Relaxed structures: R-3m Ba2NF(10-14) on I41/a BaWO4(001)

2 cells of Ba2NF(10-14) on 2 of BaWO4(001), with [1-210] along [110]; the film is strained by −0.3% and −1.0% in the plane and +0.5% along its normal. The learned potential PET-MAD placed the film on the substrate, for up to three pairs of terminations. DFT then relaxed up to 6 Å on each side of the interface, with the rest of the substrate held and the rest of the film rigid, and the same atoms of each slab alone.

The interface (44 Ba, 16 F, 16 N, 48 O and 12 W atoms), relaxed in r2SCAN+rVV10:
136
Lattice="5.609 5.609 0 -5.609 5.609 0 0 0 53.76" pbc="T T F"
O -1.224 2.014 6.9
O 1.208 3.602 6.899
O -1.224 7.623 6.9
O 1.208 9.211 6.899
Ba -2.804 5.607 7.819
Ba 2.805 5.607 7.819
W -0.004 2.802 7.904
W -0.004 8.411 7.904
O 0.81 1.493 8.839
O -0.814 4.106 8.85
O 0.81 7.102 8.839
O -0.814 9.715 8.85
O -3.533 4.098 9.974
O 2.076 4.098 9.974
O -2.076 7.116 9.975
O 3.533 7.116 9.975
Ba 0.001 0 10.961
W -2.804 2.803 10.963
Ba 0.001 5.609 10.961
W -2.804 8.412 10.963
O 1.509 2.088 11.961
O -1.509 3.521 11.961
O 1.509 7.697 11.961
O -1.509 9.13 11.961
O -4.1 4.892 13.101
O 1.509 4.892 13.101
O -1.509 6.326 13.101
O 4.1 6.326 13.101
Ba 0 2.804 14.101
W -2.804 5.609 14.101
W 2.804 5.609 14.101
Ba 0 8.414 14.101
O -2.088 4.314 15.101
O 3.521 4.314 15.101
O -3.521 6.904 15.101
O 2.088 6.904 15.101
O -0.717 1.295 16.241
O 0.717 4.314 16.241
O -0.717 6.904 16.241
O 0.717 9.923 16.241
W 0 0 17.241
Ba -2.804 2.804 17.241
Ba 2.804 2.804 17.241
W 0 5.609 17.241
O -1.295 4.892 18.241
O 4.314 4.892 18.241
O -4.314 6.326 18.241
O 1.295 6.326 18.241
O -1.295 2.088 19.381
O 1.295 3.521 19.381
O -1.295 7.697 19.381
O 1.295 9.13 19.381
W 0 2.81 20.381
Ba -2.829 5.594 20.366
Ba 2.842 5.638 20.353
W 0.003 8.398 20.383
O 0.724 1.527 21.385
O -0.78 4.067 21.386
O 0.719 7.096 21.378
O -0.753 9.641 21.412
O 1.963 4.13 22.307
O -3.594 4.037 22.48
O -2.1 7.026 22.549
O 3.579 7.043 22.607
W 2.706 2.842 23.308
Ba -0.051 5.563 23.5
W 2.764 8.371 23.483
Ba -5.558 5.564 23.706
O 1.387 2.265 24.334
O -1.746 9.247 24.388
O -1.664 3.576 24.538
O 1.484 7.63 24.475
F -0.002 5.569 26.215
N 0.001 11.17 26.481
Ba 2.907 5.316 26.6
Ba 0.041 2.633 26.711
Ba -0.071 8.436 26.778
Ba -2.852 5.754 26.853
F 2.812 8.052 27.125
N 2.692 2.776 27.21
F 2.815 5.58 29.423
Ba 0.099 11.056 29.502
F -0.042 2.752 29.556
N -2.808 5.524 29.561
Ba -0.09 5.68 29.691
Ba -2.774 8.348 29.654
N 0.027 8.398 29.657
Ba 2.742 8.414 29.7
Ba -2.764 5.471 32.385
Ba 0.041 8.275 32.385
Ba -0.045 2.907 32.542
N 0.002 5.582 32.469
Ba 2.759 5.711 32.542
F -2.8 8.388 32.467
N 2.806 8.387 32.469
F 0.005 11.193 32.467
Ba 0.019 5.492 35.223
Ba 2.823 8.297 35.223
N -0.02 2.799 35.307
F -2.821 5.605 35.304
N 2.785 5.604 35.307
F -0.017 8.41 35.304
Ba -0.067 0.124 35.379
Ba 2.738 2.928 35.379
Ba -0.003 2.709 38.06
N 2.763 2.821 38.145
Ba 2.802 5.514 38.06
F -0.038 5.627 38.142
N 5.568 5.625 38.145
F 2.766 8.431 38.142
Ba -2.893 5.754 38.217
Ba -0.088 8.559 38.217
Ba -2.829 8.34 40.898
Ba -0.024 11.144 40.898
F -0.06 2.844 40.979
N -2.867 5.647 40.982
F 2.745 5.648 40.979
N -0.063 8.451 40.982
Ba -2.914 2.971 41.055
Ba -0.11 5.776 41.055
Ba -2.829 5.641 43.765
Ba -0.025 8.446 43.765
N -2.933 2.941 43.884
Ba -0.188 3.004 43.894
N -0.128 5.745 43.884
Ba 2.616 5.809 43.894
F -0.092 0.109 43.989
F 2.713 2.914 43.989
N -0.048 2.907 46.436
N 2.756 5.712 46.436
Ba -0.059 5.652 46.559
F -2.955 5.787 46.604
Ba 2.746 8.456 46.559
F -0.15 8.591 46.604
Ba -0.263 0.327 46.799
Ba 2.542 3.131 46.799

The strained slab of R-3m Ba2NF(10-14) alone (32 Ba, 16 F and 16 N atoms), relaxed in r2SCAN+rVV10:
64
Lattice="5.609 5.609 0 -5.609 5.609 0 0 0 33.6" pbc="T T F"
Ba 0.135 2.675 6.753
Ba 2.94 5.479 6.753
F 0.003 5.567 6.967
Ba -2.966 5.659 6.97
F 2.808 8.371 6.967
Ba -0.161 8.463 6.97
N 2.721 2.868 7.12
N 5.526 5.672 7.12
F -0.069 2.831 9.505
F 2.735 5.636 9.505
N -2.846 5.594 9.628
N -0.041 8.398 9.628
Ba -0.134 5.694 9.747
Ba -2.807 8.359 9.661
Ba 2.671 8.499 9.747
Ba -0.002 11.164 9.661
F 2.733 2.874 12.546
Ba -2.841 5.566 12.464
N -0.075 5.677 12.549
F 5.537 5.679 12.546
Ba -0.036 8.37 12.464
N 2.73 8.482 12.549
Ba -0.122 3.002 12.621
Ba 2.682 5.806 12.621
Ba -0.058 5.587 15.302
Ba 2.747 8.392 15.302
N -0.096 2.894 15.386
F -2.898 5.7 15.383
N 2.708 5.699 15.386
F -0.093 8.505 15.383
Ba -0.144 0.219 15.459
Ba 2.661 3.023 15.459
Ba -0.079 2.804 18.139
Ba 2.725 5.609 18.139
N 2.687 2.916 18.224
F -0.115 5.722 18.221
N 5.491 5.721 18.224
F 2.69 8.526 18.221
Ba -2.97 5.849 18.296
Ba -0.165 8.654 18.296
Ba 2.704 2.826 20.977
Ba 5.508 5.63 20.977
F -0.136 2.939 21.059
Ba -2.991 3.066 21.134
N -2.944 5.742 21.061
F 2.668 5.743 21.059
Ba -0.187 5.871 21.134
N -0.14 8.546 21.061
Ba -2.906 5.737 23.845
Ba -0.102 8.541 23.845
N -3.009 3.036 23.963
Ba -0.265 3.099 23.973
N -0.205 5.84 23.963
Ba 2.54 5.904 23.973
F -0.168 0.204 24.068
F 2.636 3.009 24.068
N -0.125 3.002 26.515
N 2.679 5.807 26.515
Ba -2.94 2.942 26.638
Ba -0.135 5.747 26.638
F -3.032 5.882 26.683
F -0.227 8.686 26.683
Ba -0.34 0.422 26.878
Ba 2.465 3.226 26.878
